Relaxed structures from a DFT study of gaseous Fe(C4H6)(CO)2; name: (butadiene)dicarbonyliron

They can include metastable forms and fragments. An ion may have rearranged or come apart. Learned potentials proposed many of the starting structures.

The neutral form of Fe(C4H6)(CO)2 (6 C, 1 Fe, 6 H and 2 O atoms, triplet), relaxed in ωB97X-D3(BJ):
15
pbc="F F F"
Fe 0.111 0.553 -0.531
C -1.195 0.368 1.139
C -1.041 -0.853 0.456
C 0.265 -1.386 0.175
C 1.429 -0.701 0.575
H -2.192 0.817 1.184
H -0.531 0.64 1.965
H -1.899 -1.318 -0.04
H 0.334 -2.227 -0.521
H 1.473 -0.176 1.533
H 2.394 -1.051 0.198
C 0.835 2.232 -0.35
O 1.288 3.267 -0.199
C -0.452 0.096 -2.282
O -0.82 -0.26 -3.3

The cation of Fe(C4H6)(CO)2 (6 C, 1 Fe, 6 H and 2 O atoms, charge +1, doublet), relaxed in ωB97X-D3(BJ):
15
pbc="F F F"
Fe 0.527 0.163 0.317
C 0.261 -0.21 -1.887
C -0.898 0.091 -1.213
C -1.296 -0.772 -0.109
C -1.551 -0.192 1.11
H 0.679 -1.225 -1.868
H 0.677 0.479 -2.627
H -1.381 1.069 -1.338
H -1.162 -1.859 -0.195
H -1.813 0.872 1.186
H -1.715 -0.803 2.002
C 1.037 0.096 2.096
O 1.34 0.045 3.183
C 2.155 0.897 -0.173
O 3.143 1.348 -0.483

The anion of Fe(C4H6)(CO)2 (6 C, 1 Fe, 6 H and 2 O atoms, charge -1, doublet), relaxed in ωB97X-D3(BJ):
15
pbc="F F F"
Fe 0.095 0.499 -0.481
C -1.187 0.31 1.203
C -1.036 -0.91 0.477
C 0.267 -1.424 0.193
C 1.43 -0.722 0.633
H -2.19 0.746 1.265
H -0.553 0.516 2.073
H -1.893 -1.374 -0.025
H 0.35 -2.258 -0.513
H 1.461 -0.276 1.634
H 2.404 -1.063 0.263
C 0.719 2.127 -0.559
O 1.126 3.218 -0.649
C -0.35 0.348 -2.193
O -0.642 0.263 -3.321
